Relaxed structures from a DFT study of the step Cl* + H* → HCl (earlier: HCl dissociates at a bond to H) on bare Mo(110)

They can include metastable forms, forms that only their symmetry keeps from distorting, and reference structures, such as a clean host or a free molecule. Many lattices were held, and may come from another functional. Learned potentials proposed many of the starting structures, and made any amorphous part.

A slab (1 Cl, 1 H and 64 Mo atoms), relaxed in r2SCAN+rVV10 with the first 32 atoms held:
66
Lattice="10.8912 0 0 -3.6304 10.2683 0 0 0 19" pbc="T T F"
Mo 0.908 1.284 4.75
Mo 3.63 1.284 4.75
Mo 6.353 1.284 4.75
Mo 9.076 1.284 4.75
Mo 0 3.851 4.75
Mo 2.723 3.851 4.75
Mo 5.446 3.851 4.75
Mo 8.168 3.851 4.75
Mo -0.908 6.418 4.75
Mo 1.815 6.418 4.75
Mo 4.538 6.418 4.75
Mo 7.261 6.418 4.75
Mo -1.815 8.985 4.75
Mo 0.908 8.985 4.75
Mo 3.63 8.985 4.75
Mo 6.353 8.985 4.75
Mo 0 0 6.973
Mo 2.723 0 6.973
Mo 5.446 0 6.973
Mo 8.168 0 6.973
Mo -0.908 2.567 6.973
Mo 1.815 2.567 6.973
Mo 4.538 2.567 6.973
Mo 7.261 2.567 6.973
Mo -1.815 5.134 6.973
Mo 0.908 5.134 6.973
Mo 3.63 5.134 6.973
Mo 6.353 5.134 6.973
Mo -2.723 7.701 6.973
Mo 0 7.701 6.973
Mo 2.723 7.701 6.973
Mo 5.446 7.701 6.973
Mo 0.908 1.287 9.21
Mo 3.631 1.265 9.192
Mo 6.352 1.282 9.204
Mo 9.077 1.285 9.193
Mo 2.731 3.847 9.222
Mo -0.002 3.858 9.189
Mo 5.447 3.852 9.219
Mo 8.168 3.854 9.202
Mo -0.908 6.418 9.2
Mo 1.814 6.417 9.19
Mo 4.546 6.41 9.217
Mo 7.277 6.424 9.188
Mo -1.815 8.98 9.203
Mo 0.907 8.982 9.198
Mo 3.627 8.981 9.192
Mo 6.353 8.983 9.208
Mo 0.004 0.002 11.32
Mo 5.475 0.003 11.32
Mo 7.333 2.508 11.329
Mo -0.908 2.57 11.329
Mo 1.77 2.578 11.32
Mo 0.915 5.123 11.328
Mo 9.05 5.131 11.322
Mo -2.711 7.707 11.319
Mo 0.008 7.709 11.318
Mo 2.738 7.694 11.327
Mo 5.45 7.715 11.309
Mo -0.886 10.26 11.343
Mo 4.541 10.265 11.334
Mo 4.593 2.532 11.388
Mo 6.386 5.1 11.353
Mo 3.543 5.197 11.365
H 3.085 1.662 12.417
Cl 4.888 4.292 13.262

A slab (1 Cl, 1 H and 64 Mo atoms), relaxed in rev-vdW-DF2 with the first 32 atoms held:
66
Lattice="10.8912 0 0 -3.6304 10.2683 0 0 0 19" pbc="T T F"
Mo 0.908 1.284 4.75
Mo 3.63 1.284 4.75
Mo 6.353 1.284 4.75
Mo 9.076 1.284 4.75
Mo 0 3.851 4.75
Mo 2.723 3.851 4.75
Mo 5.446 3.851 4.75
Mo 8.168 3.851 4.75
Mo -0.908 6.418 4.75
Mo 1.815 6.418 4.75
Mo 4.538 6.418 4.75
Mo 7.261 6.418 4.75
Mo -1.815 8.985 4.75
Mo 0.908 8.985 4.75
Mo 3.63 8.985 4.75
Mo 6.353 8.985 4.75
Mo 0 0 6.973
Mo 2.723 0 6.973
Mo 5.446 0 6.973
Mo 8.168 0 6.973
Mo -0.908 2.567 6.973
Mo 1.815 2.567 6.973
Mo 4.538 2.567 6.973
Mo 7.261 2.567 6.973
Mo -1.815 5.134 6.973
Mo 0.908 5.134 6.973
Mo 3.63 5.134 6.973
Mo 6.353 5.134 6.973
Mo -2.723 7.701 6.973
Mo 0 7.701 6.973
Mo 2.723 7.701 6.973
Mo 5.446 7.701 6.973
Mo 0.908 1.288 9.204
Mo 3.631 1.266 9.188
Mo 6.351 1.283 9.199
Mo 9.078 1.284 9.187
Mo 2.732 3.847 9.217
Mo -0.003 3.858 9.185
Mo 5.446 3.852 9.211
Mo 8.167 3.855 9.197
Mo -0.908 6.418 9.195
Mo 1.814 6.417 9.185
Mo 4.547 6.409 9.213
Mo 7.277 6.423 9.183
Mo -1.815 8.979 9.197
Mo 0.907 8.982 9.193
Mo 3.628 8.981 9.188
Mo 6.354 8.983 9.202
Mo 0.003 0.001 11.314
Mo 5.475 0.001 11.314
Mo 7.334 2.508 11.318
Mo -0.908 2.568 11.326
Mo 1.769 2.579 11.312
Mo 0.91 5.125 11.323
Mo 6.384 5.096 11.346
Mo 9.053 5.131 11.316
Mo -2.712 7.707 11.314
Mo 0.01 7.706 11.311
Mo 2.736 7.697 11.322
Mo 5.453 7.714 11.303
Mo -0.886 10.258 11.337
Mo 4.544 10.263 11.329
Mo 4.595 2.536 11.381
Mo 3.54 5.199 11.356
H 3.082 1.662 12.421
Cl 4.88 4.301 13.254

A slab (1 Cl, 1 H and 64 Mo atoms), relaxed in PBEsol with the first 32 atoms held:
66
Lattice="10.8912 0 0 -3.6304 10.2683 0 0 0 19" pbc="T T F"
Mo 0.908 1.284 4.75
Mo 3.63 1.284 4.75
Mo 6.353 1.284 4.75
Mo 9.076 1.284 4.75
Mo 0 3.851 4.75
Mo 2.723 3.851 4.75
Mo 5.446 3.851 4.75
Mo 8.168 3.851 4.75
Mo -0.908 6.418 4.75
Mo 1.815 6.418 4.75
Mo 4.538 6.418 4.75
Mo 7.261 6.418 4.75
Mo -1.815 8.985 4.75
Mo 0.908 8.985 4.75
Mo 3.63 8.985 4.75
Mo 6.353 8.985 4.75
Mo 0 0 6.973
Mo 2.723 0 6.973
Mo 5.446 0 6.973
Mo 8.168 0 6.973
Mo -0.908 2.567 6.973
Mo 1.815 2.567 6.973
Mo 4.538 2.567 6.973
Mo 7.261 2.567 6.973
Mo -1.815 5.134 6.973
Mo 0.908 5.134 6.973
Mo 3.63 5.134 6.973
Mo 6.353 5.134 6.973
Mo -2.723 7.701 6.973
Mo 0 7.701 6.973
Mo 2.723 7.701 6.973
Mo 5.446 7.701 6.973
Mo 0.907 1.287 9.18
Mo 3.63 1.264 9.161
Mo 6.351 1.283 9.177
Mo 9.078 1.284 9.164
Mo 2.732 3.845 9.192
Mo -0.002 3.857 9.162
Mo 5.447 3.853 9.185
Mo 8.168 3.855 9.173
Mo -0.908 6.418 9.171
Mo 1.814 6.417 9.162
Mo 4.548 6.41 9.189
Mo 7.278 6.424 9.159
Mo -1.815 8.979 9.173
Mo 0.907 8.982 9.17
Mo 3.628 8.981 9.164
Mo 6.354 8.983 9.178
Mo 0.002 0.002 11.26
Mo 5.475 0.002 11.262
Mo 4.594 2.538 11.328
Mo 7.337 2.506 11.267
Mo -0.909 2.569 11.27
Mo 1.77 2.577 11.261
Mo 0.911 5.126 11.267
Mo 6.384 5.094 11.292
Mo 9.054 5.13 11.263
Mo 3.542 5.198 11.302
Mo -2.712 7.706 11.259
Mo 0.01 7.706 11.258
Mo 2.736 7.697 11.267
Mo 5.451 7.717 11.25
Mo -0.885 10.26 11.281
Mo 4.542 10.265 11.274
H 3.095 1.659 12.34
Cl 4.882 4.294 13.157
